Relaxed structures from a DFT study of Al(CH3)F2 adsorbed on Al-terminated Al3Ta(110)

They can include metastable forms and reference structures, such as a clean host or a free molecule. Learned potentials proposed many of the starting structures, and made any amorphous part.

A slab (Al67CF2H3Ta18), relaxed in rev-vdW-DF2 with the first 48 atoms held:
91
Lattice="10.8783 0 0 -2.7196 12.8247 0 0 0 25" pbc="T T F"
Al 1.36 2.138 6
Al 4.079 2.138 6
Al 6.799 2.138 6
Al 9.518 2.138 6
Al -1.36 6.412 6
Al 1.36 6.412 6
Al 4.079 6.412 6
Al 6.799 6.412 6
Al -1.36 10.687 6
Al 1.36 10.687 6
Al 4.079 10.687 6
Al 6.799 10.687 6
Al 0 0 7.36
Ta 2.72 0 7.36
Al 5.439 0 7.36
Ta 8.159 0 7.36
Ta 0 4.275 7.36
Al 2.72 4.275 7.36
Ta 5.439 4.275 7.36
Al 8.159 4.275 7.36
Al 0 8.55 7.36
Ta 2.72 8.55 7.36
Al 5.439 8.55 7.36
Ta 8.159 8.55 7.36
Al 1.36 2.138 8.72
Al 4.079 2.138 8.72
Al 6.799 2.138 8.72
Al 9.518 2.138 8.72
Al -1.36 6.412 8.72
Al 1.36 6.412 8.72
Al 4.079 6.412 8.72
Al 6.799 6.412 8.72
Al -1.36 10.687 8.72
Al 1.36 10.687 8.72
Al 4.079 10.687 8.72
Al 6.799 10.687 8.72
Ta 0 0 10.079
Al 2.72 0 10.079
Ta 5.439 0 10.079
Al 8.159 0 10.079
Al 0 4.275 10.079
Ta 2.72 4.275 10.079
Al 5.439 4.275 10.079
Ta 8.159 4.275 10.079
Ta 0 8.55 10.079
Al 2.72 8.55 10.079
Ta 5.439 8.55 10.079
Al 8.159 8.55 10.079
Al 1.361 2.134 11.419
Al 4.081 2.134 11.414
Al 6.801 2.14 11.412
Al 9.52 2.142 11.42
Al -1.361 6.414 11.438
Al 1.355 6.409 11.401
Al 4.076 6.408 11.409
Al 6.8 6.413 11.385
Al -1.362 10.686 11.439
Al 1.356 10.691 11.4
Al 4.077 10.69 11.411
Al 6.799 10.687 11.384
Ta 8.162 0.004 12.788
Ta 0.005 4.293 12.803
Ta 5.441 4.27 12.787
Ta 2.712 8.549 12.776
Ta 8.135 8.55 12.805
Ta 0.005 12.808 12.802
Al 5.447 0.007 12.998
Al 2.726 4.263 13.001
Al 8.168 4.295 13.041
Al 5.409 8.55 12.963
Al -0.008 8.551 12.962
Al -2.712 12.809 13.044
Al 1.394 6.405 14.021
Al 4.074 6.412 14.047
Al 6.759 6.412 13.982
Al 1.393 10.695 14.022
Al 4.074 10.686 14.049
Al 6.761 10.687 13.981
Al 1.359 2.138 14.06
Al 4.075 2.126 14.053
Al 6.803 2.141 14.05
Al 9.526 2.144 14.058
Al -1.318 6.416 14.164
Al -1.317 10.685 14.165
Al 8.312 8.55 15.615
F -1.428 7.109 15.923
F -1.429 9.991 15.923
H 6.423 7.643 17.133
C 7.055 8.546 17.119
H 6.377 9.414 17.103
H 7.606 8.576 18.074

A slab (Al67CF2H3Ta18), relaxed in rev-vdW-DF2 with the first 48 atoms held:
91
Lattice="10.8783 0 0 -2.7196 12.8247 0 0 0 25" pbc="T T F"
Al 1.36 2.138 6
Al 4.079 2.138 6
Al 6.799 2.138 6
Al 9.518 2.138 6
Al -1.36 6.412 6
Al 1.36 6.412 6
Al 4.079 6.412 6
Al 6.799 6.412 6
Al -1.36 10.687 6
Al 1.36 10.687 6
Al 4.079 10.687 6
Al 6.799 10.687 6
Al 0 0 7.36
Ta 2.72 0 7.36
Al 5.439 0 7.36
Ta 8.159 0 7.36
Ta 0 4.275 7.36
Al 2.72 4.275 7.36
Ta 5.439 4.275 7.36
Al 8.159 4.275 7.36
Al 0 8.55 7.36
Ta 2.72 8.55 7.36
Al 5.439 8.55 7.36
Ta 8.159 8.55 7.36
Al 1.36 2.138 8.72
Al 4.079 2.138 8.72
Al 6.799 2.138 8.72
Al 9.518 2.138 8.72
Al -1.36 6.412 8.72
Al 1.36 6.412 8.72
Al 4.079 6.412 8.72
Al 6.799 6.412 8.72
Al -1.36 10.687 8.72
Al 1.36 10.687 8.72
Al 4.079 10.687 8.72
Al 6.799 10.687 8.72
Ta 0 0 10.079
Al 2.72 0 10.079
Ta 5.439 0 10.079
Al 8.159 0 10.079
Al 0 4.275 10.079
Ta 2.72 4.275 10.079
Al 5.439 4.275 10.079
Ta 8.159 4.275 10.079
Ta 0 8.55 10.079
Al 2.72 8.55 10.079
Ta 5.439 8.55 10.079
Al 8.159 8.55 10.079
Al 1.358 2.135 11.402
Al 4.081 2.135 11.402
Al 6.799 2.141 11.415
Al 9.519 2.141 11.416
Al -1.359 6.413 11.415
Al 1.357 6.415 11.418
Al 4.08 6.409 11.412
Al 6.798 6.407 11.411
Al -1.357 10.691 11.42
Al 1.357 10.692 11.419
Al 4.077 10.684 11.396
Al 6.8 10.683 11.394
Ta 8.16 0.002 12.777
Ta 0 4.28 12.794
Ta 5.44 4.276 12.789
Ta 2.724 8.56 12.785
Ta 8.153 8.557 12.786
Ta -0.001 12.809 12.837
Al 2.72 4.286 13.023
Al 8.159 4.277 13.013
Al 5.438 8.53 12.982
Al 0.001 8.591 13.03
Al 2.732 12.809 12.979
Al 8.147 12.808 12.978
Al 1.345 2.146 14.02
Al 4.096 2.147 14.019
Al 6.801 6.419 14.05
Al 4.119 10.67 14.014
Al 6.759 10.668 14.012
Al 6.803 2.135 14.054
Al 9.512 2.135 14.055
Al -1.361 6.424 14.052
Al 1.361 6.426 14.055
Al 4.076 6.42 14.052
Al -1.45 10.661 14.116
Al 1.449 10.664 14.116
Al -0.002 12.483 15.657
F -1.305 11.173 15.907
F 1.302 11.175 15.908
C 2.714 0.787 17.255
H 1.821 1.432 17.301
H 3.593 1.453 17.291
H 2.727 0.171 18.169
